Relaxed surfaces of Mn5Ir4AsNa (P4/nmm)

Miller indices refer to the conventional cell with roughly a = 3.9 Å, c = 21.8 Å. A slab's termination, or an adsorbate's site, needn't be the most stable one. Unless it was free, the lattice is the bulk crystal's, which may come from another functional.

A (001) slab (2 As, 8 Ir, 10 Mn and 2 Na atoms), relaxed in r2SCAN:
22
Lattice="3.9126 0 0 0 3.9126 0 0 0 34.3709" pbc="T T F"
Na 0 1.956 7.429
As 1.956 0 8.398
Mn 0 0 10.05
Mn 1.956 1.956 10.05
Ir 1.956 0 11.791
Ir 0 1.956 11.814
Mn 0 0 13.613
Mn 1.956 1.956 13.613
Ir 1.956 0 15.399
Ir 0 1.956 15.394
Mn 0 0 17.185
Mn 1.956 1.956 17.185
Ir 1.956 0 18.977
Ir 0 1.956 18.972
Mn 0 0 20.758
Mn 1.956 1.956 20.758
Ir 1.956 0 22.557
Ir 0 1.956 22.58
Mn 0 0 24.321
Mn 1.956 1.956 24.321
As 0 1.956 25.973
Na 1.956 0 26.942

A (112) slab (8 As, 32 Ir, 40 Mn and 8 Na atoms), relaxed in r2SCAN with the first 28 atoms held:
88
Lattice="5.5332 0 0 0 22.3722 0 0 0 25.0168" pbc="T T F"
Ir 1.383 3.511 11.161
Ir 4.15 3.492 11.156
Ir 1.383 14.755 11.175
Ir 4.15 14.774 11.18
Mn 0 20.319 11.168
Mn 2.767 20.319 11.168
As 1.383 6.794 11.999
Mn 0 1.406 12.051
Mn 2.767 1.406 12.051
Mn 0 12.723 12.084
Mn 2.767 12.723 12.084
Ir 1.383 18.248 12.067
Ir 4.15 18.243 12.066
Na 4.15 7.761 12.245
Na 1.383 9.821 12.771
Mn 0 4.86 12.932
Mn 2.767 4.86 12.932
Ir 4.15 21.706 12.95
As 4.15 10.788 13.018
Mn 0 16.176 12.966
Mn 2.767 16.176 12.966
Ir 1.383 21.711 12.951
Ir 1.383 2.808 13.836
Ir 4.15 2.827 13.841
Mn 0 19.635 13.849
Mn 2.767 19.635 13.849
Ir 1.383 14.09 13.861
Ir 4.15 14.071 13.856
Na 1.383 13.776 6.352
As 4.15 13.198 7.354
Mn 0.013 5.943 7.491
Mn 2.754 5.943 7.491
Mn 2.784 17.538 7.705
Mn 5.516 17.538 7.705
Ir 1.383 0.74 7.771
Ir 4.15 0.73 7.77
Mn 0.001 21.003 8.422
Mn 2.765 21.002 8.422
Ir 1.383 4.044 8.467
Ir 4.15 4.028 8.548
Ir 4.15 15.406 8.476
Ir 1.383 15.564 8.6
As 4.15 7.501 8.983
Na 1.384 8.471 9.345
Mn 0.009 2.045 9.446
Mn 2.758 2.045 9.446
Mn 0.039 13.422 9.392
Mn 2.728 13.422 9.392
Ir 1.383 18.958 9.362
Ir 4.15 18.976 9.363
Na 4.15 10.59 9.557
Mn 0 5.545 10.156
Mn 2.766 5.545 10.157
As 1.383 11.454 10.249
Mn 2.787 16.868 10.289
Mn 5.512 16.868 10.289
Ir 1.383 22.359 10.314
Ir 4.15 22.361 10.315
Mn 0.021 0.715 14.727
Mn 2.746 0.715 14.727
Ir 1.383 17.593 14.702
Ir 4.15 17.596 14.702
As 4.15 6.128 14.768
Mn 0 12.037 14.86
Mn 2.767 12.037 14.86
Na 1.383 6.993 15.46
Mn 2.805 4.161 15.625
Mn 5.494 4.161 15.625
Mn 2.776 15.537 15.571
Mn 5.524 15.537 15.571
Na 4.15 9.112 15.672
Ir 1.383 20.978 15.654
Ir 4.15 20.996 15.655
As 1.383 10.082 16.034
Ir 4.15 2.018 16.417
Ir 1.383 2.176 16.541
Ir 4.15 13.538 16.55
Ir 1.383 13.554 16.468
Mn 2.768 18.952 16.594
Mn 5.532 18.952 16.594
Ir 4.15 16.843 17.246
Ir 1.383 16.852 17.247
Mn 0.018 0.044 17.311
Mn 2.749 0.044 17.311
Mn 2.78 11.639 17.526
Mn 5.52 11.639 17.526
As 1.384 4.385 17.662
Na 4.15 3.806 18.665

A (113) slab (10 As, 40 Ir, 50 Mn and 10 Na atoms), relaxed in r2SCAN:
110
Lattice="5.5332 0 0 2.7666 23.2118 0 0 0 27.7077" pbc="T T F"
Mn 2.777 17.143 7.486
Mn 5.523 17.143 7.486
Na 1.383 7.285 7.576
As 4.15 6.391 7.815
Ir 4.15 14.965 8.01
Ir 6.917 14.997 8.01
Ir 4.15 22.645 8.407
Ir 6.917 22.659 8.42
Mn 2.76 12.818 8.462
Mn 5.54 12.818 8.462
Na 4.15 9.524 8.593
Mn 2.801 4.533 8.712
Mn 5.499 4.533 8.713
Mn 2.767 20.465 8.735
Mn 5.533 20.465 8.735
As 1.383 10.71 8.931
Ir 4.15 18.309 9.348
Ir 6.917 18.312 9.344
Ir 4.15 2.475 9.516
Ir 1.383 2.506 9.59
Mn 2.762 16.064 9.922
Mn 5.538 16.064 9.922
Mn 2.759 0.426 10.284
Mn 5.541 0.426 10.284
As 1.383 5.686 10.509
Ir 4.15 13.822 10.466
Ir 6.917 13.835 10.507
Na 4.15 6.675 10.768
Ir 4.15 21.478 10.818
Ir 6.917 21.475 10.817
Mn 2.759 11.642 10.981
Mn 5.541 11.642 10.981
Na 1.383 8.673 11.241
Mn 2.779 3.709 11.36
Mn 5.521 3.709 11.36
Mn 2.766 19.323 11.37
Mn 5.534 19.323 11.37
As 4.15 9.586 11.699
Ir 4.15 17.148 11.893
Ir 6.917 17.145 11.897
Ir 1.383 1.62 12.192
Ir 4.15 1.619 12.192
Mn 2.775 14.945 12.434
Mn 5.525 14.946 12.434
Mn 2.768 22.633 12.769
Mn 5.532 22.633 12.769
Ir 4.15 12.723 12.985
Ir 6.917 12.732 12.988
As 4.15 4.752 13.267
Ir 4.15 20.452 13.318
Ir 6.917 20.456 13.317
Na 1.383 5.663 13.556
Mn 2.764 10.564 13.604
Mn 5.536 10.564 13.604
Mn 2.764 18.265 13.854
Mn 5.536 18.265 13.854
Mn 2.769 2.755 14.104
Mn 5.531 2.755 14.104
Na 4.15 7.656 14.151
As 1.383 8.567 14.44
Ir 4.15 16.079 14.39
Ir 6.917 16.074 14.39
Ir 1.383 0.596 14.722
Ir 4.15 0.587 14.72
Mn 2.768 13.898 14.939
Mn 5.532 13.898 14.939
Mn 2.775 21.585 15.273
Mn 5.525 21.585 15.273
Ir 4.15 11.7 15.515
Ir 6.917 11.701 15.515
Ir 4.15 19.382 15.815
Ir 6.917 19.386 15.811
As 1.383 3.734 16.009
Mn 2.754 9.61 16.348
Mn 5.546 9.611 16.348
Mn 2.766 17.208 16.338
Mn 5.534 17.208 16.338
Na 4.15 4.646 16.467
Mn 2.774 1.677 16.726
Mn 5.526 1.677 16.726
Na 1.383 6.644 16.94
Ir 4.15 15.053 16.89
Ir 6.917 15.056 16.891
As 4.15 7.633 17.199
Ir 4.15 22.709 17.242
Ir 6.917 22.696 17.2
Mn 2.774 12.893 17.424
Mn 5.526 12.893 17.424
Mn 2.762 20.467 17.785
Mn 5.538 20.467 17.785
Ir 4.15 10.813 18.118
Ir 1.383 10.844 18.192
Ir 4.15 18.222 18.36
Ir 6.917 18.219 18.363
As 4.15 2.609 18.777
Mn 2.732 8.786 18.995
Mn 5.568 8.786 18.995
Mn 2.767 16.066 18.973
Mn 5.533 16.066 18.973
Na 1.383 3.795 19.115
Mn 2.773 0.501 19.246
Mn 5.527 0.501 19.246
Ir 4.15 13.885 19.301
Ir 6.917 13.872 19.288
Ir 6.917 21.534 19.698
Ir 4.15 21.566 19.698
As 1.383 6.929 19.892
Na 4.15 6.035 20.132
Mn 2.777 19.388 20.221
Mn 5.523 19.388 20.222

A (113) slab (10 As, 40 Ir, 50 Mn and 10 Na atoms), relaxed in r2SCAN with the first 44 atoms held:
110
Lattice="5.5332 0 0 2.7666 23.2118 0 0 0 28.5083" pbc="T T F"
As 4.15 6.713 11.873
Ir 4.15 14.716 11.975
Ir 6.917 14.735 11.982
Ir 4.15 22.405 11.956
Ir 6.917 22.41 11.958
Na 1.383 7.645 12.23
Mn 2.767 4.684 12.577
Mn 5.533 4.684 12.577
Mn 2.767 12.592 12.643
Mn 5.533 12.592 12.643
Mn 2.767 20.244 12.61
Mn 5.533 20.244 12.61
Na 4.15 9.631 12.99
Ir 4.15 2.542 13.238
Ir 1.383 2.56 13.246
As 1.383 10.563 13.347
Ir 4.15 18.083 13.264
Ir 6.917 18.078 13.262
Mn 2.767 0.366 13.887
Mn 5.533 0.366 13.887
Mn 2.767 15.921 13.917
Mn 5.533 15.921 13.917
As 1.383 5.724 14.457
Ir 4.15 21.421 14.542
Ir 6.917 21.416 14.54
Ir 4.15 13.745 14.566
Ir 6.917 13.727 14.559
Na 4.15 6.656 14.814
Mn 2.767 3.695 15.161
Mn 5.533 3.695 15.161
Mn 2.767 11.603 15.227
Mn 5.533 11.603 15.227
Mn 2.767 19.255 15.194
Mn 5.533 19.255 15.194
Na 1.383 8.642 15.574
Ir 1.383 1.552 15.822
Ir 4.15 1.571 15.829
Ir 4.15 17.089 15.846
Ir 6.917 17.094 15.848
As 4.15 9.574 15.931
Mn 2.767 14.932 16.501
Mn 5.533 14.932 16.501
Mn 2.767 22.588 16.47
Mn 5.533 22.588 16.47
Mn 2.779 6.434 7.332
Mn 5.521 6.434 7.332
Mn 2.769 22.168 7.554
Mn 5.531 22.168 7.554
Ir 4.15 4.468 8.131
Ir 1.384 4.432 8.165
Ir 4.15 20.047 8.184
Ir 6.917 20.048 8.186
Mn 2.775 2.255 8.69
Mn 5.525 2.255 8.69
Mn 2.761 17.867 8.706
Mn 5.539 17.867 8.706
As 1.383 7.769 9.03
Ir 1.383 0.175 9.379
Ir 4.15 0.17 9.373
Na 4.15 8.735 9.374
Ir 6.917 15.749 9.48
Ir 4.15 15.776 9.476
Mn 2.763 5.693 9.961
Mn 5.537 5.693 9.961
Mn 2.767 13.634 10.011
Mn 5.533 13.634 10.011
Mn 2.767 21.205 10.051
Mn 5.533 21.205 10.051
Na 1.383 10.655 10.196
As 4.15 11.579 10.625
Ir 1.383 3.526 10.672
Ir 4.15 3.522 10.673
Ir 6.917 19.047 10.71
Ir 4.15 19.051 10.707
Mn 2.766 1.363 11.318
Mn 5.534 1.363 11.318
Mn 2.772 16.907 11.346
Mn 5.528 16.907 11.346
As 4.15 4.702 17.145
Ir 4.15 12.746 17.123
Ir 6.917 12.754 17.125
Ir 4.15 20.447 17.086
Ir 6.917 20.452 17.091
Na 1.383 5.54 17.731
Mn 2.767 18.284 17.733
Mn 5.533 18.284 17.733
Mn 2.804 2.642 17.781
Mn 5.496 2.642 17.781
Mn 2.768 10.598 17.839
Mn 5.532 10.598 17.839
Ir 4.15 0.419 18.306
Ir 1.383 0.543 18.44
Ir 4.15 16.168 18.37
Ir 6.917 16.163 18.371
Na 4.15 7.471 18.591
As 1.383 8.599 18.698
Mn 2.766 14.054 19.087
Mn 5.533 14.054 19.087
Mn 2.779 21.561 19.111
Mn 5.521 21.561 19.111
Ir 4.15 19.405 19.543
Ir 6.917 19.413 19.534
Ir 6.917 11.846 19.623
Ir 4.15 11.853 19.659
As 1.383 2.597 19.83
Mn 2.785 9.836 20.484
Mn 5.515 9.836 20.484
Na 4.15 1.878 20.767
As 4.15 8.115 21.519
Na 1.383 7.207 21.706

A (101) slab (6 As, 24 Ir, 30 Mn and 6 Na atoms), relaxed in r2SCAN:
66
Lattice="3.9126 0 0 0 22.0274 0 0 0 27.5641" pbc="T T F"
As 0 13.477 6.799
Mn 1.956 14.64 7.473
Ir 0 16.051 8.024
Mn 1.956 17.719 8.212
Na 1.956 11.633 8.402
Ir 0 19.311 8.752
Mn 1.956 21.07 8.962
Ir 0 0.777 9.448
Mn 0 13.832 9.404
Mn 1.956 2.492 9.654
Ir 1.956 15.508 9.89
Ir 0 4.146 10.093
Mn 1.956 5.777 10.162
Mn 0 17.223 10.29
Na 0 8.54 10.579
Ir 1.956 18.931 10.594
As 0 11.672 10.894
Mn 0 20.681 10.93
Ir 1.956 0.392 11.28
Mn 1.956 13.288 11.339
Mn 0 2.136 11.664
Ir 0 15.014 11.769
Ir 1.956 3.913 12.017
Mn 0 5.663 12.189
Mn 1.956 16.797 12.164
As 1.956 7.292 12.417
Ir 0 18.556 12.512
Mn 1.956 20.303 12.816
Na 1.956 10.342 12.881
Ir 0 0.009 13.185
Mn 0 12.861 13.32
Mn 1.956 1.789 13.536
Ir 1.956 14.607 13.663
Ir 0 3.592 13.898
Mn 0 16.41 14.025
Mn 1.956 5.338 14.24
Ir 1.956 18.19 14.375
Na 0 7.857 14.679
Mn 0 19.923 14.744
Ir 1.956 21.67 15.049
As 0 10.906 15.143
Mn 0 1.402 15.397
Mn 1.956 12.535 15.371
Ir 0 14.285 15.543
Ir 1.956 3.184 15.792
Mn 1.956 16.063 15.896
Mn 0 4.91 16.221
Ir 0 17.807 16.281
Mn 1.956 19.546 16.63
As 1.956 6.527 16.666
Na 1.956 9.659 16.981
Ir 0 21.295 16.967
Mn 1.956 0.976 17.271
Mn 0 12.422 17.398
Ir 1.956 14.052 17.467
Ir 0 2.692 17.671
Mn 0 15.706 17.906
Ir 1.956 17.422 18.112
Mn 1.956 4.368 18.156
Mn 0 19.156 18.598
Ir 1.956 20.915 18.808
Na 0 6.566 19.158
Mn 0 0.481 19.348
Ir 1.956 2.148 19.536
Mn 0 3.559 20.088
As 1.956 4.723 20.761

A (111) slab (8 As, 32 Ir, 40 Mn and 8 Na atoms), relaxed in r2SCAN:
88
Lattice="5.5332 0 0 2.7666 21.853 0 0 0 25.7974" pbc="T T F"
Na 6.918 14.261 6.219
As 4.152 14.099 7.148
Mn 2.792 21.287 7.632
Mn 2.782 3.114 7.936
Mn 5.536 3.078 7.931
Mn 2.76 6.579 8.254
Mn 5.549 6.587 8.258
Ir 4.155 16.293 8.303
Ir 6.913 16.382 8.332
Ir 4.166 19.241 8.679
Ir 6.897 19.283 8.691
Ir 1.426 1.159 8.968
Ir 4.124 1.159 8.981
Mn 2.723 14.322 9.192
Mn 5.578 14.32 9.2
Ir 1.383 4.788 9.352
Ir 4.162 4.754 9.421
As 4.152 8.286 9.546
Na 4.151 11.447 9.676
Na 1.386 9.277 9.783
Mn 2.767 17.591 9.965
Mn 5.535 17.55 10.001
Mn 5.53 21.023 10.032
Mn 2.77 21.016 10.143
As 6.918 12.361 10.207
Mn 5.552 2.776 10.549
Mn 2.754 2.824 10.596
Mn 2.781 6.443 10.946
Mn 5.526 6.45 10.952
Ir 4.144 15.617 10.988
Ir 6.919 15.622 11.02
Ir 4.158 19.184 11.415
Ir 6.911 19.195 11.424
Ir 1.389 0.819 11.683
Ir 4.15 0.82 11.68
Mn 2.759 13.638 12.025
Mn 5.537 13.64 12.019
Ir 1.385 4.517 12.146
Ir 4.156 4.516 12.132
As 1.387 7.892 12.578
Mn 5.534 17.248 12.612
Mn 2.767 17.253 12.591
Na 4.153 8.87 12.674
Mn 2.771 20.797 12.9
Mn 5.532 20.803 12.9
Na 1.384 10.876 13.122
Mn 2.77 2.494 13.207
Mn 5.536 2.499 13.187
As 4.149 11.855 13.219
Ir 4.152 15.23 13.653
Ir 6.914 15.231 13.666
Mn 2.777 6.109 13.773
Mn 5.532 6.108 13.779
Ir 4.147 18.928 14.116
Ir 6.919 18.927 14.119
Ir 1.378 0.564 14.384
Ir 4.159 0.553 14.375
Ir 1.392 4.131 14.81
Ir 4.151 4.125 14.778
Mn 5.543 13.297 14.846
Mn 2.756 13.303 14.851
Mn 2.783 16.922 15.202
Mn 5.517 16.97 15.25
As 4.152 7.387 15.59
Mn 5.533 20.584 15.657
Mn 2.77 2.157 15.835
Mn 5.535 2.198 15.798
Mn 2.773 20.578 15.768
Na 4.15 10.47 16.013
Na 1.385 8.301 16.128
As 6.917 11.46 16.251
Ir 4.154 14.958 16.446
Ir 6.908 14.992 16.377
Mn 2.814 5.427 16.605
Mn 5.491 5.429 16.597
Ir 4.111 18.588 16.831
Ir 6.946 18.588 16.818
Ir 1.371 0.506 17.12
Ir 4.173 0.465 17.108
Ir 4.157 3.367 17.466
Ir 1.382 3.457 17.495
Mn 2.777 13.167 17.544
Mn 5.521 13.159 17.54
Mn 2.754 16.632 17.862
Mn 5.534 16.668 17.867
Mn 5.511 20.313 18.167
As 1.384 5.652 18.648
Na 4.151 5.488 19.578

A (111) slab (8 As, 32 Ir, 40 Mn and 8 Na atoms), relaxed in r2SCAN with the first 35 atoms held:
88
Lattice="5.5332 0 0 2.7666 21.853 0 0 0 25.5866" pbc="T T F"
Na 1.383 9.171 10.712
Mn 2.767 21.152 10.847
Mn 5.533 21.152 10.847
Na 4.15 11.281 10.981
As 6.917 12.27 11.108
Mn 2.767 2.84 11.299
Mn 5.533 2.84 11.299
Ir 6.917 15.631 11.537
Ir 4.15 15.651 11.539
Mn 2.767 6.376 11.75
Mn 5.533 6.376 11.75
Ir 4.15 19.202 11.992
Ir 6.917 19.207 11.993
Ir 1.383 0.895 12.445
Ir 4.15 0.899 12.445
Mn 2.767 13.726 12.688
Mn 5.533 13.726 12.688
Ir 1.383 4.471 12.901
Ir 4.15 4.451 12.899
Mn 2.767 17.261 13.139
Mn 5.533 17.261 13.139
As 1.383 7.831 13.33
Na 4.15 8.821 13.456
Mn 2.767 20.802 13.591
Mn 5.533 20.802 13.591
Na 1.383 10.93 13.726
As 4.15 11.92 13.852
Mn 2.767 2.49 14.043
Mn 5.533 2.49 14.043
Ir 4.15 15.281 14.281
Ir 6.917 15.301 14.283
Mn 2.767 6.026 14.494
Mn 5.533 6.026 14.494
Ir 4.15 18.857 14.737
Ir 6.917 18.852 14.737
Na 4.15 8.055 6.437
Na 6.917 14.034 6.904
As 1.383 7.585 7.118
Ir 4.15 5.026 7.537
Ir 1.383 5.142 7.574
Mn 2.783 17.943 7.749
Mn 5.517 17.943 7.75
As 4.15 13.609 7.938
Mn 2.765 21.488 8.207
Mn 5.535 21.488 8.207
Mn 2.762 3.135 8.52
Mn 5.538 3.135 8.52
Ir 4.15 15.935 8.782
Ir 6.917 16.101 8.887
Mn 2.799 6.694 9.005
Mn 5.501 6.694 9.005
Ir 6.917 19.543 9.225
Ir 4.15 19.554 9.226
Ir 4.15 1.244 9.701
Ir 1.383 1.26 9.679
Mn 2.734 14.07 9.94
Mn 5.566 14.07 9.939
Ir 1.383 4.782 10.178
Ir 4.15 4.793 10.211
Mn 2.783 17.598 10.414
Mn 5.517 17.598 10.414
As 4.15 8.218 10.514
Ir 1.383 0.546 15.154
Ir 4.15 0.547 15.155
Mn 2.766 13.371 15.509
Mn 5.534 13.371 15.509
Ir 4.15 4.063 15.609
Ir 1.383 4.067 15.687
Mn 2.773 16.938 15.883
Mn 5.527 16.938 15.883
As 4.15 7.489 16.281
Mn 2.768 20.447 16.313
Mn 5.532 20.447 16.313
Na 1.383 8.474 16.457
Mn 2.772 2.152 16.843
Mn 5.528 2.152 16.843
Na 4.15 10.555 16.755
As 6.917 11.556 16.888
Ir 6.917 15.027 16.937
Ir 4.15 15.021 17.021
Mn 2.754 5.556 17.178
Mn 5.546 5.556 17.178
Ir 4.15 18.525 17.344
Ir 6.917 18.541 17.344
Ir 1.383 0.176 17.774
Ir 4.15 0.177 17.77
Mn 2.78 13.259 18.214
Mn 5.52 13.259 18.214

A (100) slab (6 As, 24 Ir, 30 Mn and 6 Na atoms), relaxed in r2SCAN:
66
Lattice="3.9126 0 0 0 21.6772 0 0 0 24.6015" pbc="T T F"
Mn 1.956 6.766 7.106
Na 0 10.036 7.089
As 0 13.18 7.215
Mn 1.956 3.414 7.318
Ir 0 5.13 7.381
Mn 1.956 14.667 7.401
Mn 1.956 18.058 7.443
Mn 1.956 21.57 7.407
Ir 0 1.694 7.498
Ir 0 16.332 7.628
Ir 0 19.801 7.581
As 1.956 8.765 8.948
Mn 0 7.099 9.083
Na 1.956 11.988 9.228
Ir 1.956 5.32 9.294
Ir 1.956 1.718 9.369
Mn 0 3.501 9.353
Mn 0 14.494 9.438
Ir 1.956 19.823 9.445
Mn 0 21.612 9.405
Ir 1.956 16.259 9.499
Mn 0 18.049 9.499
Mn 1.956 7.183 11.129
Na 0 9.783 11.109
Ir 0 5.404 11.196
Ir 0 1.764 11.309
Mn 1.956 3.576 11.261
Mn 1.956 21.653 11.327
As 0 12.858 11.44
Mn 1.956 18.058 11.428
Ir 0 19.861 11.389
Mn 1.956 14.495 11.452
Ir 0 16.236 11.456
Ir 1.956 5.44 13.145
Mn 0 7.181 13.149
Ir 1.956 1.815 13.212
Mn 0 3.619 13.172
As 1.956 8.819 13.161
Mn 0 0.024 13.273
Mn 0 18.101 13.339
Ir 1.956 19.913 13.291
Ir 1.956 16.272 13.405
Na 1.956 11.895 13.492
Mn 0 14.494 13.472
Mn 1.956 3.627 15.102
Ir 0 5.417 15.102
Mn 1.956 0.065 15.195
Ir 0 1.853 15.155
Mn 1.956 7.183 15.163
Mn 1.956 18.176 15.247
Ir 0 19.959 15.231
Ir 0 16.358 15.307
Na 0 9.688 15.373
Mn 1.956 14.579 15.519
As 0 12.912 15.654
Ir 1.956 1.875 17.02
Ir 1.956 5.344 16.973
Ir 1.956 19.983 17.102
Mn 0 0.106 17.193
Mn 0 3.618 17.158
Mn 0 7.009 17.201
Ir 1.956 16.548 17.22
Mn 0 18.263 17.282
As 1.956 8.496 17.385
Na 1.956 11.641 17.513
Mn 0 14.913 17.496

A (110) slab (8 As, 32 Ir, 40 Mn and 8 Na atoms), relaxed in r2SCAN with the first 44 atoms held:
88
Lattice="5.5332 0 0 0 21.6772 0 0 0 24.5032" pbc="T T F"
Mn 0 0 10.177
Mn 2.767 0 10.177
Mn 0 3.57 10.177
Mn 2.767 3.57 10.177
Mn 0 7.134 10.177
Mn 2.767 7.134 10.177
Mn 0 14.543 10.177
Mn 2.767 14.543 10.177
Mn 0 18.107 10.177
Mn 2.767 18.107 10.177
Ir 1.383 1.79 11.56
Ir 4.15 1.785 11.56
Ir 1.383 5.37 11.56
Ir 4.15 5.39 11.56
As 4.15 8.778 11.56
Na 1.383 9.775 11.56
Na 4.15 11.902 11.56
As 1.383 12.9 11.56
Ir 1.383 16.288 11.56
Ir 4.15 16.307 11.56
Ir 1.383 19.893 11.56
Ir 4.15 19.888 11.56
Mn 0 0 12.943
Mn 2.767 0 12.943
Mn 0 3.57 12.943
Mn 2.767 3.57 12.943
Mn 0 7.134 12.943
Mn 2.767 7.134 12.943
Mn 0 14.543 12.943
Mn 2.767 14.543 12.943
Mn 0 18.107 12.943
Mn 2.767 18.107 12.943
Ir 1.383 1.785 14.327
Ir 4.15 1.79 14.327
Ir 1.383 5.39 14.327
Ir 4.15 5.37 14.327
As 1.383 8.778 14.327
Na 4.15 9.775 14.327
Na 1.383 11.902 14.327
As 4.15 12.9 14.327
Ir 1.383 16.307 14.327
Ir 4.15 16.288 14.327
Ir 1.383 19.888 14.327
Ir 4.15 19.893 14.327
Mn 0 0 7.496
Mn 2.767 0 7.496
Mn 0.008 3.563 7.492
Mn 2.759 3.563 7.492
Mn 2.781 7.02 7.45
Mn 5.519 7.02 7.451
Mn 0.015 14.657 7.451
Mn 2.752 14.657 7.45
Mn 2.775 18.115 7.492
Mn 5.525 18.115 7.492
As 1.383 8.813 8.591
Na 4.15 9.793 8.559
Na 1.383 11.884 8.559
As 4.15 12.864 8.591
Ir 4.15 5.361 8.74
Ir 1.383 16.316 8.74
Ir 1.383 1.783 8.758
Ir 4.15 1.787 8.762
Ir 1.383 5.347 8.815
Ir 4.15 16.331 8.815
Ir 1.383 19.89 8.762
Ir 4.15 19.895 8.758
Mn 2.781 3.561 15.684
Mn 5.519 3.561 15.684
Mn 0.014 18.116 15.684
Mn 2.752 18.116 15.684
Mn 0 0 15.757
Mn 2.767 0 15.757
Mn 0.04 7.091 15.764
Mn 2.726 7.091 15.764
Mn 2.807 14.586 15.764
Mn 5.493 14.586 15.764
Ir 1.383 1.837 16.954
Ir 4.15 1.829 16.961
Ir 1.383 5.187 16.976
Ir 4.15 5.338 16.988
Ir 1.383 16.339 16.988
Ir 4.15 16.49 16.976
Ir 1.383 19.848 16.961
Ir 4.15 19.84 16.954
As 4.15 7.686 17.751
As 1.383 13.991 17.751
Na 1.383 7.707 18.656
Na 4.15 13.97 18.656
